Relaxed structures from a DFT study of one H2O molecule in amorphous Zr2Al2O7

They can include metastable forms, forms that only their symmetry keeps from distorting, and reference structures, such as a clean host or a free molecule. Many lattices were held, and may come from another functional. Learned potentials proposed many of the starting structures, and made any amorphous part.

A cell of the film with one added H2O (20 Al, 2 H, 71 O and 20 Zr atoms), relaxed in r2SCAN+rVV10:
113
Lattice="10.6867 0.0143 -0.0203 0.0135 10.9245 -0.0034 -0.0197 -0.003 10.4677" pbc="T T T"
O 8.627 0.444 0.131
Al 3.918 2.674 0.106
O 5.688 2.58 0.171
O 8.014 3.751 0.336
O 5.896 10.414 0.254
H 7.637 5.771 0.369
Zr 2.77 7.802 0.382
O 0.426 0.933 0.664
O 9.36 6.01 0.734
O 1.777 5.756 0.839
Al 9.618 4.183 1.119
O 2.826 2.999 1.476
O 4.991 4.519 1.541
O 1.99 9.983 1.542
Zr 5.394 6.468 1.602
O 7.681 9.612 1.73
O 4.466 8.334 1.804
Zr 6.843 3.016 1.929
Zr 8.802 7.854 1.889
O 10.11 9.498 1.972
Al 6.174 10.505 2.045
Zr 9.17 0.476 2.105
Zr 2.032 1.213 2.171
O 9.032 2.736 2.239
O 7.083 1.075 2.274
O 7.234 6.473 2.351
O 2.102 7.593 2.381
O 10.661 4.536 2.57
Al 1.11 5.974 2.592
Al 0.924 8.907 2.611
O 3.823 0.327 2.882
Zr 3.732 4.076 3.133
O 0.219 1.397 3.216
O 10.512 7.278 3.196
O 5.284 2.605 3.284
Zr 3.674 9.249 3.444
O 4.58 6.055 3.466
Al 10.289 3.095 3.628
O 5.826 9.805 3.621
O 7.17 4.316 3.686
O 2.61 2.391 3.89
O 2.131 5.255 3.899
O 8.069 7.975 3.949
Al 7.393 6.091 4.146
O 1.584 9.491 4.103
O 8.666 10.657 4.116
Zr 4.166 1.414 4.738
Al 7.28 9.539 4.711
O 9.059 2.485 4.919
Al 6.311 3.275 4.871
Al 4.49 6.576 5.143
O 4.599 3.766 5.211
Zr 9.786 7.699 5.213
O 4.046 8.251 5.153
Al 9.484 0.786 5.267
O 0.364 3.857 5.269
O 8.765 5.897 5.428
O 3.397 10.605 5.43
O 6.152 1.571 5.49
O 6.226 6.414 5.512
Al 1.679 5.202 5.663
O 0.561 0.688 5.761
Al 1.566 10.08 5.762
O 0.721 6.649 6.047
O 8.218 8.752 6.207
O 6.094 9.851 6.154
O 7.122 3.978 6.294
Zr 9.197 3.996 6.348
O 3.405 5.763 6.254
O 0.018 9.225 6.268
O 3.231 2.037 6.56
O 8.62 0.37 6.716
Al 4.217 9.494 6.689
Zr 1.261 2.215 6.894
Al 6.909 5.669 7.019
Zr 3.965 3.844 7.226
O 2.38 9.262 7.196
O 1.861 4.199 7.28
Zr 6.586 0.823 7.355
Al 6.739 8.633 7.375
Al 9.261 9.774 7.506
O 4.981 8.117 7.644
O 10.103 2.82 7.65
Zr 1.078 7.765 7.854
O 5.453 2.554 7.954
O 5.411 5.262 8.029
O 4.835 10.817 8.017
O 7.271 7.095 8.058
O 9.75 8.083 8.074
O 8.273 4.896 8.151
Al 4.374 6.711 8.49
O 7.496 9.883 8.479
O 7.843 1.983 8.637
O 1.316 1.432 8.697
O 0.169 5.895 8.656
O 10.329 10.609 8.739
O 2.613 6.637 8.771
Zr 6.765 3.571 9.143
Zr 9.037 6.608 9.185
O 3.355 3.793 9.332
Zr 9.879 1.646 9.398
Zr 1.509 4.723 9.596
H 6.717 6.545 9.641
Al 4.471 10.696 9.728
O 3.303 9.425 9.768
O 1.013 8.47 9.883
Zr 1.462 10.537 9.893
O 4.533 6.867 10.242
O -0.005 3.53 10.309
O 6.764 5.8 10.306
Al 7.613 9.888 10.301
O 3.341 0.974 10.433
O 8.268 8.183 10.364

A cell of the film with one added H2O (20 Al, 2 H, 71 O and 20 Zr atoms), relaxed in r2SCAN+rVV10:
113
Lattice="10.6867 0.0143 -0.0203 0.0135 10.9245 -0.0034 -0.0197 -0.003 10.4677" pbc="T T T"
O 8.645 0.404 0.121
Al 3.916 2.655 0.068
O 5.682 2.598 0.162
O 5.897 10.577 0.283
O 7.788 4.209 0.36
Zr 2.736 7.691 0.362
O 0.456 0.931 0.615
O 1.769 5.672 0.832
O 9.563 6.114 0.774
Al 9.532 4.292 1.097
O 2.866 2.997 1.462
O 1.973 10.013 1.55
O 5.061 4.553 1.578
Zr 5.442 6.514 1.63
O 7.659 9.602 1.723
O 4.396 8.289 1.78
Zr 6.806 3.105 1.917
Zr 8.857 7.853 1.881
Zr 9.141 0.492 2.087
O 8.964 2.812 2.107
O 10.102 9.548 2.085
Al 6.206 10.582 2.051
Zr 2.017 1.23 2.154
O 7.106 1.135 2.293
O 7.298 6.453 2.311
O 2.016 7.565 2.316
O 10.608 4.552 2.571
Al 1.062 5.963 2.577
Al 0.931 8.931 2.623
O 3.807 0.342 2.881
Zr 3.746 4.091 3.124
O 0.176 1.452 3.153
O 5.291 2.616 3.284
O 10.494 7.282 3.251
Zr 3.694 9.268 3.44
O 4.626 6.084 3.488
Al 10.231 3.118 3.59
O 5.813 9.818 3.598
O 7.162 4.339 3.727
O 2.606 2.408 3.879
O 2.139 5.262 3.876
O 8.035 7.957 3.971
O 1.638 9.478 4.106
O 8.618 10.668 4.131
Al 7.394 6.112 4.155
Zr 4.16 1.42 4.73
Al 7.268 9.526 4.701
O 9.025 2.486 4.884
Al 6.325 3.264 4.891
O 4.603 3.755 5.213
O 0.339 3.86 5.247
Al 4.514 6.587 5.173
Zr 9.772 7.686 5.241
O 4.053 8.256 5.16
Al 9.449 0.786 5.272
O 3.409 10.608 5.438
O 6.147 1.553 5.502
O 8.75 5.894 5.473
Al 1.683 5.192 5.64
O 6.245 6.428 5.571
O 0.548 0.691 5.707
Al 1.568 10.084 5.758
O 0.749 6.646 6.025
O 8.201 8.748 6.218
O 0.019 9.233 6.242
O 6.077 9.827 6.154
O 7.117 3.952 6.34
Zr 9.195 3.995 6.35
O 3.432 5.755 6.273
O 3.228 2.022 6.552
O 8.627 0.366 6.75
Al 4.21 9.475 6.703
Zr 1.251 2.21 6.85
Al 6.936 5.672 7.075
Zr 3.965 3.814 7.223
O 1.859 4.182 7.238
O 2.376 9.279 7.214
Zr 6.579 0.79 7.365
Al 6.737 8.607 7.36
Al 9.263 9.736 7.516
O 10.095 2.793 7.627
O 4.972 8.066 7.674
Zr 1.082 7.744 7.824
O 5.439 2.505 7.966
O 9.755 7.997 7.978
O 4.831 10.782 8.025
O 5.443 5.212 8.074
O 8.275 4.9 8.174
O 7.26 7.103 8.174
Al 4.352 6.622 8.493
O 7.487 9.85 8.485
O 0.166 5.867 8.642
O 1.314 1.411 8.652
O 7.855 1.964 8.687
O 2.589 6.602 8.749
O 10.367 10.545 8.728
Zr 6.786 3.535 9.108
O 3.318 3.756 9.302
Zr 9.077 6.604 9.268
Zr 9.909 1.575 9.371
Zr 1.46 4.667 9.592
H 6.592 7.603 9.55
Al 4.477 10.717 9.741
O 3.402 9.355 9.835
O 1.053 8.453 9.854
Zr 1.505 10.502 9.882
O 10.549 3.557 10.26
O 4.444 6.587 10.278
H 5.425 8.384 10.307
Al 7.607 9.805 10.322
O 3.306 0.967 10.395
O 6.355 8.102 10.396
O 8.738 8.339 10.356

A cell of the film (20 Al, 70 O and 20 Zr atoms), relaxed in r2SCAN+rVV10:
110
Lattice="10.6867 0.0143 -0.0203 0.0135 10.9245 -0.0034 -0.0197 -0.003 10.4677" pbc="T T T"
O 8.647 0.407 0.11
Al 3.919 2.644 0.069
O 5.691 2.577 0.153
O 5.896 10.428 0.276
O 7.78 4.244 0.357
Zr 2.827 7.724 0.362
O 0.452 0.955 0.639
O 1.845 5.675 0.848
O 9.57 6.17 0.763
Al 9.522 4.327 1.085
O 2.853 2.978 1.458
O 5.02 4.548 1.542
O 1.988 10.043 1.589
Zr 5.442 6.489 1.677
O 7.687 9.646 1.747
O 4.434 8.299 1.828
Zr 6.801 3.096 1.902
Zr 8.807 7.862 1.889
O 10.11 9.516 1.949
Zr 9.141 0.488 2.084
O 8.965 2.806 2.079
Al 6.188 10.556 2.062
Zr 2.012 1.228 2.179
O 7.088 1.125 2.265
O 7.29 6.434 2.334
O 2.041 7.588 2.305
O 10.587 4.576 2.561
Al 1.072 5.981 2.556
Al 0.918 8.923 2.603
O 3.831 0.35 2.89
Zr 3.714 4.083 3.114
O 0.163 1.444 3.175
O 10.506 7.306 3.238
O 5.281 2.625 3.269
Zr 3.671 9.278 3.447
O 4.567 6.051 3.48
Al 10.224 3.125 3.572
O 5.824 9.812 3.616
O 7.168 4.321 3.701
O 2.597 2.402 3.888
O 2.103 5.256 3.866
O 8.046 7.958 3.959
O 1.585 9.461 4.12
O 8.663 10.651 4.117
Al 7.412 6.087 4.155
Zr 4.165 1.424 4.739
Al 7.286 9.529 4.709
O 9.026 2.486 4.869
Al 6.318 3.261 4.871
O 4.053 8.251 5.147
O 4.602 3.738 5.213
O 0.343 3.848 5.24
Al 4.49 6.576 5.158
Zr 9.797 7.688 5.221
Al 9.471 0.792 5.261
O 8.766 5.888 5.437
O 3.401 10.604 5.437
O 6.156 1.549 5.479
O 6.224 6.385 5.512
Al 1.662 5.192 5.638
O 0.555 0.663 5.736
Al 1.57 10.05 5.784
O 0.71 6.627 6.073
O 3.391 5.729 6.223
O 8.246 8.756 6.214
O 6.11 9.835 6.155
O 7.131 3.945 6.306
Zr 9.205 3.988 6.336
O 0.037 9.185 6.323
O 3.228 2.034 6.56
O 8.637 0.373 6.735
Al 4.22 9.47 6.693
Zr 1.257 2.2 6.864
Al 6.93 5.652 7.017
Zr 3.946 3.847 7.225
O 2.395 9.24 7.217
Zr 6.588 0.798 7.347
O 1.835 4.187 7.264
Al 6.761 8.609 7.378
Al 9.277 9.753 7.527
O 10.089 2.777 7.617
O 5.002 8.096 7.638
O 5.449 2.523 7.937
Zr 1.062 7.736 7.899
O 5.443 5.219 8.049
O 7.298 7.067 8.019
O 4.846 10.79 8.017
O 8.28 4.865 8.161
O 9.739 8.076 8.17
O 7.502 9.873 8.485
Al 4.486 6.697 8.55
O 1.322 1.437 8.681
O 7.856 1.968 8.691
O 0.171 5.912 8.697
O 10.374 10.576 8.749
O 2.698 6.626 8.818
Zr 6.776 3.538 9.094
O 3.334 3.763 9.311
Zr 8.956 6.591 9.251
Zr 9.918 1.61 9.384
Zr 1.474 4.693 9.599
Al 4.49 10.674 9.726
O 3.35 9.385 9.814
O 1.073 8.456 9.916
Zr 1.503 10.517 9.909
O 10.549 3.59 10.257
O 4.723 6.809 10.278
Al 7.586 9.868 10.311
O 3.344 0.95 10.394
O 8.111 8.126 10.4

A cell of the film (20 Al, 70 O and 20 Zr atoms), relaxed in r2SCAN+rVV10:
110
Lattice="10.9056 -0.0565 -0.1702 -0.058 10.5838 0.0321 -0.1712 0.032 10.5591" pbc="T T T"
O 9.143 2.964 -0.088
O 3.353 5.016 0.097
Zr 4.079 6.977 0.201
Al 2.321 9.438 0.179
O 6.034 6.268 0.266
Zr 9.935 5.338 0.387
O 6.135 3.686 0.484
O 0.631 4.011 0.695
O 4.095 9.038 0.714
O 8.803 7.019 1.047
O 9.209 0.033 1.051
Zr 6.969 10.146 1.218
O 2.343 6.92 1.361
Zr 4.924 2.115 1.464
Zr 10.478 2.46 1.461
O 7.412 1.8 1.677
Al 6.096 5.062 1.665
O 3.259 0.959 1.832
Zr 2.121 4.918 1.816
O 6.535 8.294 1.954
O 2.069 9.414 2.021
O 5.485 0.222 2.307
O 3.399 3.377 2.349
O 9.224 3.919 2.277
O 4.66 5.919 2.308
O 0.415 0.817 2.453
O 0.19 5.952 2.455
Al 3.852 9.826 2.456
Zr 1.184 7.854 2.787
O 10.306 8.76 2.85
Al 9.751 10.479 2.833
Zr 8.416 7.766 2.864
O 5.83 3.524 2.976
O 7.107 5.945 2.952
O 0.836 3.34 3.155
O 8.048 9.885 3.173
Al 5.547 7.197 3.318
Zr 2.115 1.529 3.413
Zr 7.63 2.594 3.548
O 4.203 8.374 3.578
O 9.463 1.5 3.791
O 2.622 5.562 3.821
Zr 10.351 4.63 3.933
O 3.325 0.022 4.244
Zr 4.226 4.266 4.194
O 9.321 6.595 4.291
O 6.923 7.88 4.492
O 6.705 1.212 4.7
O 8.415 4.113 4.719
O 3.271 2.558 4.757
O 1.637 8.024 4.752
O 5.382 5.889 4.947
Zr 7.505 5.916 5.244
Al 3.502 9.02 5.201
Zr 7.127 9.826 5.173
O 0.968 0.863 5.251
Al 10.386 1.706 5.342
O 0.59 5.841 5.432
Al 2.338 6.419 5.361
Zr 4.691 1.324 5.648
O 9.285 9.271 5.555
O 5.43 3.318 5.747
O 5.149 9.82 5.699
O 0.012 3.439 5.757
Zr 10.49 7.597 5.976
O 3.624 7.451 6.232
O 2.928 5.018 6.381
O 9.272 1.201 6.611
O 9 6.41 6.735
Al 1.758 0.499 6.807
O 2.394 9.46 6.802
O 7.056 4.763 7.01
Zr 4.919 5.82 7.107
O 3.288 1.298 7.213
Zr 0.955 4.651 7.22
O 7.438 9.722 7.204
O 6.355 7.211 7.295
Al 9.193 10.023 7.301
Al 6.214 3.177 7.429
O 5.709 1.445 7.48
O 0.908 6.729 7.629
O 10.429 8.752 7.733
O 0.68 1.407 7.91
Al 8.522 5.205 7.937
Al 3.259 8.261 7.892
O 9.986 4.169 8.033
Al 6.373 8.731 8.158
O 4.895 4.098 8.301
O 4.697 9.321 8.386
Zr 9.583 2.154 8.509
O 7.539 2.784 8.605
O 1.936 3.562 8.688
O 4.054 6.74 8.671
O 9.205 0.171 8.935
Zr 4.468 0.674 8.881
Al 0.516 7.868 9.12
Al 1.7 1.829 9.364
Al 3.547 3.937 9.39
O 2.281 8.191 9.415
O 8.182 5.762 9.533
O 2.494 0.235 9.569
O 7.016 8.711 9.825
O 3.634 2.33 10.113
O -0.052 6.519 10.068
O 5.994 1.055 10.305
O 0.168 1.568 10.365
Al 7.201 2.594 10.435
Al 7.338 7.085 10.39
Al 10.157 10.453 10.352
O 0.333 9.185 10.481

A cell of the film with one added H2O (20 Al, 2 H, 71 O and 20 Zr atoms), relaxed in r2SCAN+rVV10:
113
Lattice="10.9056 -0.0565 -0.1702 -0.058 10.5838 0.0321 -0.1712 0.032 10.5591" pbc="T T T"
O 9.015 2.956 -0.096
O 3.43 5.015 0.096
Zr 4.015 7.036 0.132
Al 7.416 7.207 0.16
Zr 9.902 5.329 0.274
O 5.931 6.284 0.336
Al 2.227 9.377 0.285
O 6.01 3.747 0.356
O 0.615 3.959 0.623
O 4.074 9.003 0.771
O 8.984 7.081 1.047
O 9.227 0.027 1.105
Zr 7.026 10.171 1.208
O 2.299 6.903 1.258
Zr 10.509 2.399 1.355
Zr 4.93 2.036 1.503
O 7.324 1.826 1.603
Zr 2.103 4.88 1.746
Al 6.071 5.055 1.72
O 3.294 0.932 1.879
O 6.7 8.198 1.881
O 2.082 9.34 2.12
O 9.261 3.848 2.249
O 0.199 5.917 2.326
O 5.524 0.148 2.35
O 3.396 3.385 2.39
O 0.489 0.839 2.479
O 4.684 5.871 2.482
Al 3.868 9.8 2.481
O 5.874 3.536 2.885
O 7.212 5.911 2.889
Zr 1.28 7.718 2.889
Zr 8.582 7.779 2.868
O 10.436 8.749 2.878
Al 9.858 10.466 2.858
O 0.885 3.345 3.108
O 8.154 9.849 3.182
Zr 2.162 1.611 3.426
Al 5.663 7.202 3.362
Zr 7.702 2.644 3.465
O 4.303 8.373 3.603
O 9.48 1.486 3.76
O 2.465 5.745 3.759
Zr 10.467 4.595 3.911
Zr 4.235 4.411 4.194
O 9.477 6.552 4.223
O 3.432 0.039 4.255
O 7.11 7.883 4.499
O 6.851 1.182 4.612
O 8.509 4.071 4.66
O 3.393 2.571 4.79
O 5.553 6.011 4.923
O 1.534 8.021 4.902
Zr 7.636 5.811 5.11
O 1.002 1.006 5.209
Al 3.777 9.085 5.228
Zr 7.386 9.834 5.199
Al 10.334 1.73 5.336
Zr 4.93 1.307 5.38
O 5.678 3.294 5.526
Al 2.296 6.449 5.508
O 9.543 9.422 5.542
O 10.787 3.405 5.628
O 0.607 5.722 5.575
O 5.384 9.84 5.651
O 3.411 5.106 6.021
Zr 10.556 7.645 5.952
O 3.734 7.553 6.249
O 9.198 1.289 6.599
O 9.05 6.385 6.619
Al 1.751 0.444 6.683
O 2.821 9.713 6.768
O 6.968 4.864 6.923
H 2.864 4.522 7.105
Zr 5.071 5.996 7.086
O 7.623 9.678 7.2
O 5.227 1.571 7.349
Al 6.127 3.221 7.301
Al 9.467 10.097 7.373
Zr 0.275 4.762 7.505
O 1.154 6.933 7.47
O 6.681 7.178 7.733
O 0.422 0.242 7.804
O 2.598 1.624 7.751
H 2.406 3.169 7.82
O 10.178 8.459 7.833
O 2.29 4.174 7.905
Al 3.369 8.355 7.908
Al 8.097 5.76 7.994
O 9.338 4.379 8.111
O 4.945 4.24 8.202
Al 6.552 8.863 8.312
O 0.343 2.871 8.427
Zr 9.32 2.264 8.49
O 4.834 9.389 8.458
O 7.236 2.678 8.586
O 4.122 6.834 8.645
Zr 4.233 0.731 8.94
O 9.046 0.208 8.969
Al 1.236 1.373 9.011
Al 0.538 7.809 9.064
O 2.3 8.258 9.396
O 8.024 5.918 9.72
O 0.002 6.226 9.686
O 2.424 0.248 9.808
Al 4.35 4.026 9.801
O 7.085 8.855 10.01
O 3.845 2.402 10.163
O 5.926 0.969 10.313
Al 10.031 10.324 10.312
O 0.063 1.359 10.383
Al 7.091 2.532 10.39
O 0.257 9.052 10.487

A cell of the film (20 Al, 70 O and 20 Zr atoms), relaxed in r2SCAN+rVV10:
110
Lattice="10.9056 -0.0565 -0.1702 -0.058 10.5838 0.0321 -0.1712 0.032 10.5591" pbc="T T T"
O 9.081 3.041 -0.117
O 3.413 4.978 0.072
Zr 4.004 7.013 0.126
Al 7.396 7.193 0.157
Zr 9.905 5.344 0.288
O 5.917 6.249 0.344
Al 2.238 9.399 0.271
O 6.052 3.723 0.391
O 0.625 3.997 0.649
O 4.07 8.988 0.754
O 9.261 0.046 1.072
O 8.966 7.063 1.054
Zr 7.06 10.159 1.166
O 2.296 6.88 1.262
Zr 10.514 2.429 1.367
Zr 4.964 2.007 1.531
O 7.384 1.827 1.605
Zr 2.122 4.87 1.776
Al 6.056 5.031 1.755
O 6.714 8.194 1.829
O 3.322 0.904 1.888
O 2.083 9.332 2.107
O 5.555 0.109 2.316
O 9.251 3.86 2.256
O 0.492 0.837 2.427
O 3.389 3.353 2.412
O 0.194 5.924 2.355
O 4.644 5.834 2.481
Al 3.883 9.778 2.473
Al 9.86 10.464 2.836
O 5.869 3.511 2.922
O 7.164 5.921 2.913
Zr 1.28 7.718 2.889
Zr 8.551 7.78 2.866
O 10.427 8.741 2.888
O 0.869 3.335 3.119
O 8.145 9.855 3.159
Zr 2.164 1.577 3.416
Al 5.613 7.151 3.386
Zr 7.7 2.624 3.478
O 4.277 8.346 3.597
O 9.488 1.483 3.754
O 2.456 5.715 3.79
Zr 10.44 4.599 3.907
O 9.419 6.562 4.234
O 3.42 0.016 4.261
Zr 4.164 4.37 4.265
O 7.048 7.884 4.484
O 6.781 1.182 4.615
O 8.477 4.082 4.668
O 3.357 2.529 4.802
O 5.502 5.96 4.944
O 1.54 8.009 4.895
Zr 7.598 5.826 5.139
O 0.997 0.974 5.192
Al 3.718 9.048 5.227
Zr 7.322 9.83 5.178
Al 10.348 1.731 5.33
Zr 4.875 1.302 5.472
O 0.542 5.77 5.54
Al 2.271 6.414 5.541
O 9.506 9.471 5.521
O 5.593 3.281 5.611
O 5.332 9.814 5.674
O -0.1 3.467 5.796
Zr 10.542 7.698 5.917
O 3.272 5.025 6.119
O 3.716 7.504 6.245
O 9.18 1.36 6.597
O 9.016 6.477 6.644
Al 1.76 0.455 6.688
O 2.701 9.616 6.75
O 6.958 4.831 6.936
Zr 4.961 5.864 7.088
O 7.61 9.662 7.183
Al 9.423 10.166 7.348
O 5.384 1.495 7.413
Al 6.187 3.173 7.351
Zr 0.276 4.826 7.463
O 1.139 6.897 7.47
O 2.764 1.538 7.692
O 6.613 7.13 7.701
O 0.396 0.51 7.809
O 10.294 8.592 7.772
Al 3.346 8.317 7.894
O 9.374 4.386 7.998
Al 8.054 5.782 7.983
O 4.941 4.145 8.254
Al 6.518 8.816 8.266
O 4.8 9.356 8.436
Zr 9.496 2.302 8.489
O 0.685 3.14 8.455
O 7.371 2.676 8.594
O 4.077 6.784 8.647
O 9.047 0.265 8.955
Zr 4.282 0.711 8.954
Al 1.404 1.527 8.989
Al 0.538 7.838 9.059
O 2.293 8.258 9.395
O 8.024 5.901 9.71
O -0.039 6.268 9.673
O 2.43 0.28 9.816
Al 4.403 3.989 9.87
O 7.077 8.825 9.961
O 3.859 2.374 10.213
O 5.982 0.981 10.31
O 0.068 1.486 10.28
Al 10.079 10.403 10.269
Al 7.164 2.534 10.386
O 0.263 9.101 10.467

A cell of the film (20 Al, 70 O and 20 Zr atoms), relaxed in r2SCAN+rVV10:
110
Lattice="10.7148 -0.112 -0.1172 -0.1106 10.9551 0.1812 -0.1167 0.1838 10.5795" pbc="T T T"
O 4.945 0.804 0.146
O 9.447 2.413 0.055
O 8.854 7.262 0.186
O 7.806 10.589 0.206
Zr 9.885 0.265 0.422
O 1.381 7.541 0.546
O 6.904 5.354 0.56
O 9.519 5.047 0.881
Zr 3.04 0.317 0.987
O 3.619 9.01 1.016
Al 5.315 5.04 1.345
O 2.773 5.204 1.272
O 0.851 3.251 1.351
Al 8.192 6.179 1.506
O 7.577 2.991 1.588
O 0.948 10.909 1.596
O 4.775 6.657 1.659
Zr 5.527 8.505 1.832
O 9.577 9.361 1.94
Zr 9.626 3.321 2.125
Zr 2.764 7.102 2.156
O 9.783 1.184 2.267
O 3.222 2.274 2.334
O 7.403 7.534 2.461
Zr 2.145 3.943 2.795
Al 0.478 9.701 2.767
O 5.272 4.224 2.879
O 6.435 9.873 2.97
O 8.179 5.056 3.054
O 3.179 10.849 3.209
O 1.739 8.621 3.279
O 5.667 1.462 3.529
Zr 6.785 3.186 3.457
O 0.192 4.417 3.534
Zr 8.362 9.044 3.539
O 4.246 8.095 3.627
Al 3.876 1.427 3.731
O 2.43 5.87 3.777
Al 9.577 0.92 4
O 8.988 2.663 4.075
O 10.491 10.194 4.176
O 8.147 -0.01 4.309
Al 3.094 9.417 4.255
Al 6.202 10.921 4.425
Al 8.227 5.97 4.527
O 9.23 7.449 4.573
O 1.881 2.925 4.701
O 6.554 6.122 5.127
O 4.666 10.024 5.069
O 7.179 8.789 5.335
Zr -0.001 3.611 5.372
O 10.565 1.175 5.524
O 3.78 1.497 5.498
Zr 5.373 7.833 5.457
O 6.847 3.399 5.561
Al 2.361 6.04 5.572
O 9.327 5.282 5.769
O 3.856 4.81 5.856
O 2.13 9.813 5.857
Al 0.44 10.501 5.945
O 6.418 0.604 5.993
O 1.082 7.305 6.113
O 3.461 7.434 6.136
Al 10.069 7.253 6.196
O 1.348 4.75 6.338
Zr 2.872 3.118 6.615
Zr 5.72 4.825 6.615
O 9.868 9.132 6.674
O 9.305 3.02 7.044
Zr 7.545 9.909 7.019
Zr 4.389 10.95 7.013
Al 2.245 8.372 7.064
O 5.543 9.136 7.09
Zr 7.195 2.175 7.238
Al 10.267 1.455 7.398
O 8.659 0.634 7.5
O 5.181 2.95 7.459
Al 9.053 4.871 7.505
O 5.607 6.618 7.509
O 1.115 2.542 7.713
O 0.662 10.957 7.726
O 9.642 6.638 7.857
O 3.351 1.303 7.991
O 7.355 4.456 8.025
O 6.054 0.242 8.319
O 3.468 9.21 8.273
Al -0.121 9.537 8.446
O 3.195 4.159 8.524
O 7.524 8.656 8.508
O 1.139 8.31 8.604
Al 1.781 0.965 8.807
Zr 5.234 8.061 8.801
O 9.626 4.558 9.153
O 0.024 1.331 9.422
Zr 4.365 2.694 9.404
O 6.734 2.378 9.482
O 3.539 7.091 9.634
O 1.238 5.307 9.742
O 9.71 9.639 9.766
Zr 0.499 3.38 9.945
Al 3.032 5.377 9.949
Zr 10.45 6.584 9.862
Al 6.407 0.667 9.994
Al 2.432 8.719 9.978
O 2.065 10.511 10.011
O 2.393 2.127 10.187
Zr 7.832 4.011 10.189
Al 8.039 8.99 10.185
O 4.554 4.381 10.522
O 6.176 8.69 10.548

A cell of the film with one added H2O (20 Al, 2 H, 71 O and 20 Zr atoms), relaxed in r2SCAN+rVV10:
113
Lattice="10.7148 -0.112 -0.1172 -0.1106 10.9551 0.1812 -0.1167 0.1838 10.5795" pbc="T T T"
O 4.949 0.816 0.141
O 9.425 2.369 0.051
O 8.897 7.22 0.136
O 7.795 10.565 0.2
Zr 9.872 0.247 0.402
O 1.425 7.566 0.489
O 6.982 5.391 0.624
O 9.498 4.91 0.841
Zr 3.05 0.319 0.978
O 3.641 9.025 1.005
O 2.721 5.211 1.265
O 0.848 3.193 1.37
Al 5.388 5.067 1.355
O 7.556 2.964 1.595
Al 8.381 6.197 1.584
O 0.948 10.92 1.58
O 4.742 6.647 1.661
Zr 5.535 8.476 1.831
O 9.563 9.371 1.943
Zr 9.6 3.228 2.11
Zr 2.727 7.111 2.141
O 9.758 1.13 2.273
O 3.241 2.281 2.329
O 10.277 6.629 2.462
O 7.423 7.537 2.471
Zr 2.162 3.933 2.779
H 10.571 5.718 2.781
Al 0.469 9.728 2.757
O 5.261 4.236 2.88
O 6.418 9.879 2.968
O 8.158 5.021 3.105
O 3.174 10.861 3.202
H 10.239 7.108 3.318
O 1.732 8.648 3.271
O 5.665 1.471 3.541
Zr 6.777 3.211 3.465
O 0.17 4.423 3.499
Zr 8.328 9.071 3.534
O 4.234 8.098 3.63
Al 3.88 1.43 3.73
O 2.397 5.874 3.77
Al 9.574 0.902 4.016
O 9.002 2.639 4.081
Al 3.091 9.431 4.242
O 10.479 10.182 4.184
O 8.132 -0.002 4.323
Al 6.19 10.928 4.431
Al 8.187 5.963 4.563
O 9.182 7.47 4.646
O 1.857 2.933 4.687
O 6.52 6.131 5.136
O 4.653 10.037 5.07
O 7.153 8.809 5.333
Zr -0.015 3.605 5.374
O 10.569 1.168 5.528
O 3.76 1.505 5.496
Zr 5.354 7.843 5.459
O 6.85 3.42 5.57
Al 2.353 6.038 5.564
O 3.846 4.803 5.841
O 9.322 5.271 5.765
O 2.128 9.812 5.849
Al 0.443 10.502 5.949
O 6.407 0.617 6.001
O 1.067 7.315 6.087
O 3.451 7.419 6.146
Al 10.063 7.284 6.235
O 1.335 4.755 6.33
Zr 2.866 3.122 6.614
Zr 5.701 4.827 6.628
O 9.87 9.146 6.691
O 9.308 3.015 7.026
Zr 7.533 9.922 7.026
Zr 4.387 10.962 7.019
Al 2.241 8.374 7.051
O 5.532 9.143 7.091
Zr 7.199 2.187 7.246
Al 10.272 1.457 7.401
O 8.661 0.639 7.505
O 5.186 2.945 7.455
Al 9.055 4.863 7.5
O 5.607 6.621 7.515
O 1.118 2.552 7.707
O 0.679 10.965 7.724
O 9.646 6.632 7.86
O 3.36 1.319 7.994
O 7.357 4.464 8.027
O 6.059 0.23 8.324
O 3.461 9.214 8.27
O 3.234 4.182 8.518
O 7.523 8.652 8.5
Al -0.108 9.558 8.455
O 1.134 8.309 8.583
Al 1.792 0.981 8.806
Zr 5.242 8.063 8.802
O 9.641 4.535 9.131
O 0.035 1.332 9.414
Zr 4.382 2.716 9.412
O 6.734 2.387 9.48
O 3.555 7.093 9.623
O 1.252 5.288 9.733
Zr 10.492 6.593 9.834
O 9.708 9.641 9.767
Al 6.414 0.677 9.995
Zr 0.484 3.374 9.967
Al 3.047 5.386 9.957
Al 2.456 8.733 9.954
O 2.07 10.521 10.002
O 2.404 2.143 10.183
Zr 7.837 4.05 10.203
Al 8.046 8.953 10.181
O 4.584 4.413 10.54
O 6.197 8.641 10.555
